Relaxed point defects in ZrSnO4 (Cmmm)

Each is one defect in a periodic cell, named by the atoms that it adds and removes. Nearby atoms may have rearranged, and its site needn't be the most stable one. Unless it was free, the lattice is the bulk crystal's, which may come from another functional.

Nd in place of one Zr atom (NdO48Sn12Zr11, charge +1), loosely relaxed in r2SCAN:
72
Lattice="6.7987 -6.8655 0 6.7987 6.8655 0 6.7987 0 9.6543" pbc="T T T"
Zr 3.455 -3.431 0.007
O 6.794 -2.331 0.004
O 3.329 -1.306 0.031
Zr 3.456 3.461 0.01
O 6.938 4.56 0.019
O 7.458 -5.218 0.682
O 8.002 -6.347 1.499
O 8.085 -0.087 1.549
O 4.826 -3.506 1.607
O 8.941 -3.262 1.623
O 5.438 -0.062 1.617
Sn 10.096 0.029 1.65
Sn 3.408 0.08 1.573
Sn 6.858 3.312 1.591
O 8.928 3.325 1.586
O 4.788 3.413 1.608
Sn 6.892 -3.459 1.743
O 12.085 0.078 1.938
O 13.686 -2.091 3.118
O 10.023 5.584 3.115
O 10.167 -5.513 3.191
Zr 10.248 -3.384 3.23
Zr 6.774 -0.018 3.23
O 6.823 2.084 3.209
Zr 10.228 3.433 3.213
O 6.812 -2.104 3.261
O 10.14 -1.307 3.258
Zr 13.535 0.03 3.288
O 10.075 1.36 3.262
O 13.637 2.13 3.359
Sn 6.853 3.467 4.743
O 8.903 -3.398 4.831
O 11.592 -3.409 4.824
O 5.415 -0.024 4.755
O 8.117 -0.004 4.779
Sn 10.167 0.014 4.842
Sn 16.955 0.001 4.789
O 8.9 3.462 4.807
O 11.558 3.481 4.828
Sn 6.836 -3.385 4.893
O 12.227 0.022 4.853
O 14.889 -0.004 4.855
O 13.607 -2.053 6.327
O 10.033 -5.516 6.362
Zr 10.223 -3.438 6.419
O 10.17 -1.328 6.443
Zr 6.84 0.034 6.406
Zr 13.562 0.041 6.442
O 10.185 1.338 6.44
O 6.884 2.168 6.375
Zr 10.235 3.45 6.426
O 10.091 5.534 6.39
O 6.849 -2.109 6.494
O 13.607 2.105 6.454
O 12.069 -6.736 7.638
Sn 13.649 -3.311 7.878
O 11.63 -3.516 8.049
O 12.203 -0.101 8.036
O 8.068 0.033 8.002
Sn 10.097 0.003 8.041
Sn 16.885 0.032 7.969
O 11.568 3.461 8.038
O 15.664 -3.419 8.075
O 14.872 -0.107 8.084
Sn 13.655 3.358 8.055
O 15.733 3.369 8.057
O 17.239 -1.261 9.627
Nd 19.844 -0.224 9.584
Zr 13.495 -0.094 9.647
O 17.08 1.301 9.636
O 10.263 1.356 9.625
O 13.591 1.971 9.632

Nd in place of one Zr atom (NdO96Sn24Zr23, charge -1), loosely relaxed in r2SCAN:
144
Lattice="-13.5973 0 0 -6.7987 -6.8655 9.6543 -6.7987 6.8655 9.6543" pbc="T T T"
Zr -6.859 0 0
Nd -0.206 -0.001 0
Sn -10.216 0 1.624
O -8.15 0 1.624
O -5.49 -0.001 1.585
Sn -3.453 0 1.642
O -12.222 -0.001 1.75
O -1.46 0.002 1.906
O -13.583 -2.132 3.226
O -6.799 -2.108 3.217
O -10.163 -1.331 3.243
O -3.492 -1.335 3.25
Zr -6.804 0 3.228
O -10.163 1.33 3.243
O -3.494 1.335 3.25
O -13.582 2.131 3.227
O -6.799 2.108 3.217
Zr -13.567 0 3.255
O -15.658 -3.422 4.818
Sn -13.595 -3.426 4.831
O -11.533 -3.421 4.821
Sn -17.001 0 4.84
Sn -10.194 0 4.84
O -8.134 0 4.831
O -5.476 -0.001 4.834
O -15.658 3.42 4.818
Sn -13.595 3.426 4.832
O -11.533 3.422 4.821
O -14.946 0.001 4.887
O -12.246 0 4.898
Zr -16.987 -3.435 6.433
Zr -10.209 -3.438 6.435
O -13.592 -2.113 6.45
O -6.798 -2.098 6.421
O -17.006 -1.325 6.446
O -10.195 -1.328 6.445
Zr -6.797 -0.001 6.439
O -17.006 1.325 6.447
O -10.196 1.328 6.445
O -6.798 2.097 6.421
Zr -16.987 3.435 6.433
Zr -10.209 3.438 6.435
Zr -13.608 0 6.457
O -13.592 2.113 6.45
O -18.318 -3.407 8.034
O -15.655 -3.437 8.049
Sn -13.594 -3.436 8.049
O -8.864 -3.421 8.03
Sn -6.79 -3.393 8.035
O -19.062 -0.001 8.041
Sn -10.198 0 8.047
O -8.141 0 8.036
O -18.318 3.407 8.035
O -15.655 3.436 8.049
Sn -13.593 3.436 8.049
O -8.864 3.419 8.03
Sn -6.79 3.391 8.035
O -11.532 -3.447 8.063
Sn -17.003 0 8.051
O -14.942 0 8.063
O -12.257 0 8.061
O -11.531 3.448 8.064
O -10.123 -5.556 9.654
O -17 -5.545 9.654
O -13.608 -4.762 9.654
O -20.38 -4.61 9.654
Zr -17.003 -3.441 9.654
Zr -10.172 -3.434 9.654
O -13.596 -2.111 9.654
O -6.8 -2.059 9.654
O -17.001 -1.326 9.654
O -10.19 -1.326 9.654
Zr -13.596 0 9.654
Zr -6.806 -0.001 9.654
O -17 1.326 9.654
O -10.19 1.326 9.654
O -13.596 2.111 9.654
O -6.799 2.058 9.654
Zr -17.002 3.44 9.654
Zr -10.171 3.434 9.654
O -20.382 4.609 9.654
O -13.608 4.762 9.654
O -17 5.545 9.654
O -10.118 5.557 9.654
O -11.532 -3.447 11.245
O -14.942 0 11.245
O -12.257 0 11.248
O -11.532 3.448 11.245
Sn -20.387 -3.393 11.273
O -18.318 -3.407 11.274
O -15.655 -3.437 11.259
Sn -13.594 -3.436 11.26
O -8.864 -3.421 11.279
O -19.062 -0.001 11.267
Sn -17.003 0 11.257
Sn -10.198 0 11.262
O -8.141 0 11.272
Sn -20.387 3.391 11.273
O -18.318 3.407 11.274
O -15.655 3.436 11.259
Sn -13.593 3.436 11.26
O -8.864 3.418 11.279
Zr -16.987 -3.435 12.875
Zr -10.209 -3.438 12.873
O -20.396 -2.098 12.888
O -13.592 -2.113 12.859
O -17.006 -1.325 12.862
O -10.195 -1.328 12.864
Zr -20.394 -0.001 12.87
Zr -13.608 0 12.852
O -17.006 1.325 12.862
O -10.195 1.328 12.864
O -20.395 2.097 12.888
O -13.592 2.113 12.858
Zr -16.987 3.435 12.875
Zr -10.209 3.438 12.873
O -14.946 0.001 14.422
O -12.246 0 14.411
O -15.658 -3.421 14.491
Sn -13.595 -3.426 14.477
O -11.533 -3.421 14.488
O -21.731 0 14.478
O -19.073 -0.001 14.475
Sn -17.001 0 14.468
Sn -10.194 0 14.469
O -15.658 3.42 14.491
Sn -13.595 3.426 14.477
O -11.533 3.422 14.487
O -20.396 -2.108 16.091
O -13.583 -2.132 16.082
O -23.76 -1.331 16.066
O -17.09 -1.334 16.059
Zr -20.401 0 16.08
Zr -13.567 0 16.053
O -23.76 1.33 16.066
O -17.091 1.335 16.059
O -20.396 2.108 16.091
O -13.582 2.131 16.082
O -15.057 0.002 17.403
O -25.819 -0.001 17.559
Sn -23.813 0 17.685
O -21.748 0 17.684
O -19.088 -0.001 17.723
Sn -17.051 0 17.667
